Relaxed structures: P4/nmm SnO(001) on Pm-3m SrTiO3(100)

1 cell of SnO(001) on 1 of SrTiO3(100), with [010] along [010]; the film is strained by +2.8% and +2.8% in the plane and −0.8% along its normal. The learned potential PET-MAD placed the film on the substrate, for up to three pairs of terminations. DFT then relaxed up to 6 Å on each side of the interface, with the rest of the substrate held and the rest of the film rigid, and the same atoms of each slab alone.

The strained slab of P4/nmm SnO(001) alone (10 O and 10 Sn atoms), relaxed in r2SCAN+rVV10:
20
Lattice="3.902 0 0 0 3.902 0 0 0 34.56" pbc="T T F"
Sn 1.984 1.996 6.616
O 1.985 0.045 7.739
O 0.033 1.994 7.738
Sn 0.034 0.044 8.858
Sn 1.984 1.994 11.424
O 1.984 0.041 12.545
O 0.033 1.995 12.545
Sn 0.033 0.043 13.664
Sn 1.984 1.994 16.159
O 1.984 0.041 17.279
O 0.033 1.995 17.279
Sn 0.033 0.043 18.398
Sn 1.984 1.994 20.893
O 1.984 0.041 22.013
O 0.033 1.995 22.014
Sn 0.033 0.043 23.132
Sn 1.981 1.998 25.777
O 1.978 0.046 26.899
O 0.028 1.998 26.899
Sn 0.029 0.047 28.023

The interface (25 O, 10 Sn, 5 Sr and 5 Ti atoms), relaxed in r2SCAN+rVV10:
45
Lattice="3.902 0 0 0 3.902 0 0 0 56" pbc="T T F"
O 1.989 0.035 6.809
O 0.046 1.979 6.816
Ti 1.89 1.905 6.903
Sr 3.867 3.886 8.643
O 1.97 1.957 8.744
O 1.979 0.001 10.695
Ti 1.908 1.948 10.711
O 0.022 1.952 10.694
Sr 0 0 12.633
O 1.951 1.951 12.633
O 1.951 0 14.584
O 0 1.951 14.584
Ti 1.951 1.951 14.584
Sr 0 0 16.535
O 1.951 1.951 16.535
O 1.951 0 18.486
O 0 1.951 18.486
Ti 1.951 1.951 18.486
Sr 3.901 0 20.391
O 1.951 1.951 20.427
O 1.95 0 22.387
Ti 1.949 1.95 22.437
O 3.901 1.951 22.387
Sr 3.899 3.901 24.132
O 1.95 1.951 24.343
Sn 3.875 3.882 27.721
O 3.877 1.931 28.83
O 1.925 3.884 28.83
Sn 1.926 1.933 29.948
Sn 3.876 3.885 32.42
O 3.876 1.932 33.541
O 1.925 3.886 33.541
Sn 1.924 1.934 34.66
Sn 3.876 3.885 37.155
O 3.876 1.932 38.275
O 1.925 3.886 38.276
Sn 1.924 1.934 39.394
Sn 3.876 3.885 41.889
O 3.876 1.932 43.01
O 1.925 3.886 43.01
Sn 1.924 1.934 44.129
Sn 3.873 3.89 46.773
O 3.87 1.938 47.895
O 1.919 3.889 47.896
Sn 1.921 1.938 49.019
